Relaxed structures from a DFT study of gaseous Ru(iPrCp)2; name: bis(isopropylcyclopentadienyl)ruthenium

They can include metastable forms and fragments. An ion may have rearranged or come apart. Learned potentials proposed many of the starting structures.

The neutral form of Ru(iPrCp)2 (16 C, 22 H and 1 Ru atoms, singlet), relaxed in ωB97X-D3(BJ):
39
pbc="F F F"
Ru -0.362 0.453 -1.058
C 1.681 -0.045 -0.545
C 0.931 -1.254 -0.738
C 0.771 -2.356 0.282
C -0.527 -3.142 0.089
C 1.993 -3.285 0.252
C 0.47 -1.255 -2.097
C 0.921 -0.052 -2.73
C 1.672 0.697 -1.769
H 2.184 0.245 0.377
H 0.733 -1.871 1.273
H -0.515 -3.698 -0.862
H -1.396 -2.468 0.077
H -0.662 -3.877 0.899
H 2.924 -2.724 0.425
H 2.076 -3.78 -0.73
H 1.914 -4.068 1.024
H -0.124 -2.035 -2.569
H 0.731 0.238 -3.762
H 2.157 1.657 -1.942
C -1.364 2.356 -0.803
C -1.294 1.688 0.466
C -0.656 2.222 1.73
C -0.242 1.096 2.682
C 0.529 3.142 1.426
C -2.021 0.456 0.331
C -2.526 0.366 -1.005
C -2.12 1.544 -1.707
H -0.922 3.322 -1.042
H -1.428 2.827 2.242
H -1.102 0.483 2.991
H 0.489 0.433 2.194
H 0.216 1.509 3.594
H 0.975 3.522 2.359
H 0.228 4.013 0.824
H 1.304 2.595 0.865
H -2.171 -0.285 1.115
H -3.121 -0.451 -1.412
H -2.347 1.783 -2.745

The cation of Ru(iPrCp)2 (16 C, 22 H and 1 Ru atoms, charge +1, doublet), relaxed in ωB97X-D3(BJ):
39
pbc="F F F"
Ru -0.35 0.441 -1.026
C 1.755 -0.127 -0.544
C 1.028 -1.335 -0.759
C 0.88 -2.461 0.233
C -0.472 -3.168 0.126
C 2.049 -3.443 0.043
C 0.505 -1.282 -2.092
C 0.93 -0.055 -2.701
C 1.703 0.666 -1.733
H 2.263 0.14 0.384
H 0.967 -2.014 1.238
H -0.586 -3.673 -0.847
H -1.31 -2.464 0.248
H -0.559 -3.939 0.905
H 3.021 -2.939 0.149
H 2.011 -3.907 -0.956
H 1.995 -4.245 0.793
H -0.097 -2.054 -2.569
H 0.722 0.259 -3.723
H 2.184 1.632 -1.882
C -1.36 2.373 -0.809
C -1.365 1.772 0.494
C -0.731 2.331 1.746
C -0.394 1.234 2.76
C 0.489 3.202 1.436
C -2.088 0.547 0.381
C -2.537 0.39 -0.966
C -2.094 1.532 -1.708
H -0.895 3.324 -1.069
H -1.505 2.98 2.194
H -1.285 0.676 3.082
H 0.329 0.516 2.337
H 0.057 1.676 3.66
H 0.905 3.617 2.366
H 0.241 4.052 0.783
H 1.281 2.611 0.946
H -2.256 -0.165 1.189
H -3.131 -0.439 -1.35
H -2.298 1.737 -2.759
